Relaxed structures: RaTe

Films of RaTe were cut with (001) or (110) faces. Each has the bulk's composition, and bare surfaces. The in-plane lattice was held at the bulk's, and all atoms relaxed.

RaTe (Fm-3m), relaxed in SCAN+rVV10 (VASP):
{"group": "Fm-3m", "cell": {"a": 7.215}, "sites": [["Ra", "4a", 0, 0, 0], ["Te", "4b", 0, 0, 0.5]]}

The (001) surface of RaTe (Fm-3m), 10.7 Å film, relaxed in HSE06 (VASP):
6
Lattice="5.1164 0 0 0 5.1164 0 0 0 20.1439" pbc="T T F"
Te 0 0 6.459
Ra 2.558 2.558 6.536
Ra 0 0 10.072
Te 2.558 2.558 10.072
Ra 2.558 2.558 13.608
Te 0 0 13.685

The (001) surface of RaTe (Fm-3m), 10.7 Å film, relaxed in PBEsol (VASP):
6
Lattice="5.0513 0 0 0 5.0513 0 0 0 20.1439" pbc="T T F"
Te 0 0 6.509
Ra 2.526 2.526 6.576
Ra 0 0 10.072
Te 2.526 2.526 10.072
Te 0 0 13.634
Ra 2.526 2.526 13.568

The (001) surface of RaTe (Fm-3m), 10.7 Å film, relaxed in r2SCAN (VASP):
6
Lattice="5.1357 0 0 0 5.1357 0 0 0 20.1439" pbc="T T F"
Te 0 0 6.448
Ra 2.568 2.568 6.52
Ra 0 0 10.072
Te 2.568 2.568 10.072
Ra 2.568 2.568 13.624
Te 0 0 13.696

The (001) surface of RaTe (Fm-3m), 10.7 Å film, relaxed in SCAN+rVV10 (VASP):
6
Lattice="5.1013 0 0 0 5.1013 0 0 0 20.1439" pbc="T T F"
Te 0 0 6.468
Ra 2.551 2.551 6.534
Ra 0 0 10.072
Te 2.551 2.551 10.072
Ra 2.551 2.551 13.61
Te 0 0 13.676

The (110) surface of RaTe (Fm-3m), 12.6 Å film, relaxed in HSE06 (VASP):
10
Lattice="5.1164 0 0 0 7.2357 0 0 0 23.103" pbc="T T F"
Te 2.558 0 6.475
Ra 2.558 3.618 6.614
Ra 0 0 8.908
Te 0 3.618 8.964
Te 2.558 0 11.551
Ra 2.558 3.618 11.551
Te 0 3.618 14.139
Ra 0 0 14.195
Ra 2.558 3.618 16.489
Te 2.558 0 16.628

The (110) surface of RaTe (Fm-3m), 12.6 Å film, relaxed in PBEsol (VASP):
10
Lattice="5.0513 0 0 0 7.1437 0 0 0 23.103" pbc="T T F"
Te 2.526 0 6.54
Ra 2.526 3.572 6.662
Ra 0 0 8.951
Te 0 3.572 9
Te 2.526 0 11.551
Ra 2.526 3.572 11.551
Te 0 3.572 14.103
Ra 0 0 14.152
Ra 2.526 3.572 16.441
Te 2.526 0 16.563

The (110) surface of RaTe (Fm-3m), 12.6 Å film, relaxed in r2SCAN (VASP):
10
Lattice="5.1357 0 0 0 7.263 0 0 0 23.103" pbc="T T F"
Te 2.568 0 6.454
Ra 2.568 3.631 6.587
Ra 0 0 8.899
Te 0 3.631 8.955
Te 2.568 0 11.551
Ra 2.568 3.631 11.551
Te 0 3.631 14.148
Ra 0 0 14.204
Ra 2.568 3.631 16.516
Te 2.568 0 16.649

The (110) surface of RaTe (Fm-3m), 12.6 Å film, relaxed in SCAN+rVV10 (VASP):
10
Lattice="5.1013 0 0 0 7.2144 0 0 0 23.103" pbc="T T F"
Te 2.551 0 6.48
Ra 2.551 3.607 6.606
Ra 0 0 8.919
Te 0 3.607 8.972
Te 2.551 0 11.551
Ra 2.551 3.607 11.551
Te 0 3.607 14.131
Ra 0 0 14.184
Ra 2.551 3.607 16.496
Te 2.551 0 16.623
